Relaxed crystal structures

AuGaCl4 (Cmcm), relaxed in r2SCAN+rVV10:
{"group": "Cmcm", "cell": {"a": 9.094, "b": 9.821, "c": 7.218}, "sites": [["Au", "4a", 0, 0, 0], ["Ga", "4c", 0, 0.3587, 0.25], ["Cl", "8f", 0, 0.2347, -0.0121], ["Cl", "8g", 0.1978, 0.4776, 0.25]]}

TlAuCl4 (P-1), relaxed in r2SCAN+rVV10:
{"group": "P-1", "cell": {"a": 7.213, "b": 7.379, "c": 4.077, "alpha": 75.84, "beta": 53.41, "gamma": 93.17}, "sites": [["Au", "1a", 0, 0, 0], ["Tl", "1e", 0.5, 0.5, 0], ["Cl", "2i", 0.3467, 0.1303, -0.1373], ["Cl", "2i", -0.0535, 0.3054, -0.1421]]}

TlAuCl4 (I41/a), relaxed in r2SCAN+rVV10:
{"group": "I4_1/a", "origin": 1, "cell": {"a": 7.316, "c": 12.399}, "sites": [["Au", "4a", 0, 0, 0], ["Tl", "4b", 0, 0, 0.5], ["Cl", "16f", 0.3052, 0.0736, 0.01]]}

TlAuCl4 (P4/mcc), relaxed in r2SCAN+rVV10:
{"group": "P4/mcc", "cell": {"a": 6.675, "c": 7.56}, "sites": [["Au", "2b", 0, 0, 0], ["Tl", "2c", 0.5, 0.5, 0.25], ["Cl", "8m", 0.3015, 0.1667, 0]]}

TlAuCl4 (C2/m), relaxed in r2SCAN+rVV10:
{"group": "C2/m", "cell": {"a": 11.661, "b": 4.217, "c": 7.172, "beta": 110.37}, "sites": [["Au", "2a", 0, 0, 0], ["Tl", "2d", 0, 0.5, 0.5], ["Cl", "4i", 0.1544, 0, 0.3062], ["Cl", "4i", 0.1402, 0, -0.1586]]}

TlAuCl4 (C2/c), relaxed in r2SCAN+rVV10:
{"group": "C2/c", "cell": {"a": 5.801, "b": 11.882, "c": 9.474, "beta": 93.21}, "sites": [["Au", "4a", 0, 0, 0], ["Tl", "4e", 0, 0.7047, 0.25], ["Cl", "8f", -0.0052, 0.1852, 0.0676], ["Cl", "8f", -0.285, -0.0426, 0.1515]]}

TlAuCl4 (C2/m), relaxed in r2SCAN+rVV10:
{"group": "C2/m", "cell": {"a": 7.454, "b": 6.319, "c": 7.074, "beta": 94.17}, "sites": [["Au", "2a", 0, 0, 0], ["Tl", "2d", 0.5, 0, 0.5], ["Cl", "4i", 0.1013, 0, 0.3144], ["Cl", "4i", -0.2912, 0, 0.0903]]}

AuInCl4 (C2/c), relaxed in r2SCAN+rVV10:
{"group": "C2/c", "cell": {"a": 8.277, "b": 13.249, "c": 7.603, "beta": 129.46}, "sites": [["In", "4a", 0, 0, 0], ["Au", "4c", 0.25, 0.25, 0], ["Cl", "8f", 0.2692, -0.0034, 0.4423], ["Cl", "8f", 0.0086, 0.1893, 0.0334]]}

TlAuCl4 (C2/c), relaxed in r2SCAN+rVV10:
{"group": "C2/c", "cell": {"a": 11.573, "b": 4.322, "c": 13.042, "beta": 85.89}, "sites": [["Tl", "4e", 0, 0.3501, 0.25], ["Au", "4c", 0.25, 0.25, 0], ["Cl", "8f", 0.1137, -0.0845, 0.0751], ["Cl", "8f", 0.3188, 0.3367, 0.1587]]}
